Relaxed surfaces of PbCa4Te5 (R-3m)

Miller indices refer to the conventional cell with roughly a = 4.5 Å, c = 55.5 Å. A slab's termination, or an adsorbate's site, needn't be the most stable one. Unless it was free, the lattice is the bulk crystal's, which may come from another functional.

A (1 0 -1 10) slab (16 Ca, 4 Pb and 20 Te atoms), relaxed in r2SCAN+rVV10:
40
Lattice="4.5065 0 0 0 22.6014 0 0 0 24.7035" pbc="T T F"
Te 0 9.261 7.425
Te 0 0.037 7.501
Te 0 4.489 7.491
Te 0 13.732 7.511
Te 0 18.179 7.531
Ca 2.253 2.263 7.703
Pb 2.253 6.828 7.653
Ca 2.253 11.496 7.682
Ca 2.253 15.952 7.74
Ca 2.253 20.409 7.721
Ca 0 4.539 10.647
Pb 0 9.208 10.56
Ca 0 0.058 10.704
Te 2.253 6.798 10.713
Ca 0 13.708 10.711
Ca 0 18.182 10.73
Te 2.253 2.297 10.796
Te 2.253 11.489 10.774
Te 2.253 20.421 10.815
Te 2.253 15.935 10.851
Te 0 0.072 13.888
Te 0 4.558 13.852
Te 0 9.004 13.929
Te 0 18.196 13.907
Ca 2.253 2.311 13.974
Ca 2.253 6.785 13.993
Te 0 13.695 13.99
Ca 2.253 20.434 14
Pb 2.253 11.285 14.143
Ca 2.253 15.954 14.057
Ca 0 0.084 16.983
Ca 0 4.541 16.963
Ca 0 8.997 17.021
Ca 0 18.23 17
Pb 0 13.665 17.051
Te 2.253 2.314 17.173
Te 2.253 6.761 17.192
Te 2.253 16.004 17.213
Te 2.253 20.456 17.203
Te 2.253 11.231 17.278

A (10-17) slab (24 Ca, 6 Pb and 30 Te atoms), relaxed in r2SCAN+rVV10:
60
Lattice="9.013 0 0 -2.2532 20.6037 0 0 0 25.5225" pbc="T T F"
Pb -0.013 0.574 7.564
Te 2.235 2.503 7.739
Te 6.783 2.518 7.74
Ca 0.006 4.62 8.397
Ca 4.505 4.645 8.379
Te 2.263 6.833 8.572
Te 6.752 6.832 8.564
Ca 0.003 8.968 9.069
Ca 4.505 8.976 9.077
Te 2.252 11.189 9.248
Te 6.762 11.188 9.236
Ca -0.01 13.349 9.717
Ca 4.516 13.348 9.716
Te 2.253 15.557 9.871
Te 6.759 15.591 9.873
Ca 0.04 17.728 10.359
Ca 4.465 17.728 10.359
Te 6.761 19.972 10.449
Te 2.251 19.951 10.568
Pb 2.333 1.746 10.795
Pb 6.687 1.747 10.836
Te -0.003 4.007 11.421
Te 4.508 4.02 11.392
Ca 6.777 6.208 11.717
Ca 2.236 6.218 11.776
Te 4.523 8.442 12.118
Te -0.015 8.456 12.116
Ca 2.257 10.669 12.434
Ca 6.757 10.673 12.438
Te 0.001 12.888 12.762
Te 4.505 12.89 12.761
Ca 2.25 15.11 13.089
Ca 6.763 15.105 13.085
Te -0.017 17.336 13.404
Te 4.521 17.323 13.406
Ca 2.27 19.561 13.747
Ca 6.742 19.57 13.805
Te 2.251 1.154 14.131
Te 6.763 1.168 14.101
Pb 0.072 3.428 14.686
Pb 4.427 3.429 14.727
Te 2.255 5.828 14.954
Te 6.759 5.807 15.074
Ca 0.042 8.051 15.163
Ca 4.467 8.05 15.163
Te 6.761 10.187 15.65
Te 2.254 10.221 15.652
Ca -0.01 12.43 15.807
Ca 4.516 12.43 15.806
Te 2.255 14.59 16.275
Te 6.758 14.591 16.287
Ca 0.002 16.802 16.446
Ca 4.503 16.81 16.453
Te 2.243 18.945 16.95
Te 6.767 18.946 16.958
Ca 2.255 0.53 17.144
Ca 6.754 0.555 17.125
Te -0.023 2.657 17.783
Te 4.525 2.671 17.783
Pb 6.773 4.601 17.959
